Relaxed crystal structures

InP (P63mc), relaxed in r2SCAN:
{"group": "P6_3mc", "cell": {"a": 4.169, "c": 6.846}, "sites": [["In", "2b", "1/3", "2/3", 0], ["P", "2b", "1/3", "2/3", 0.3745]]}
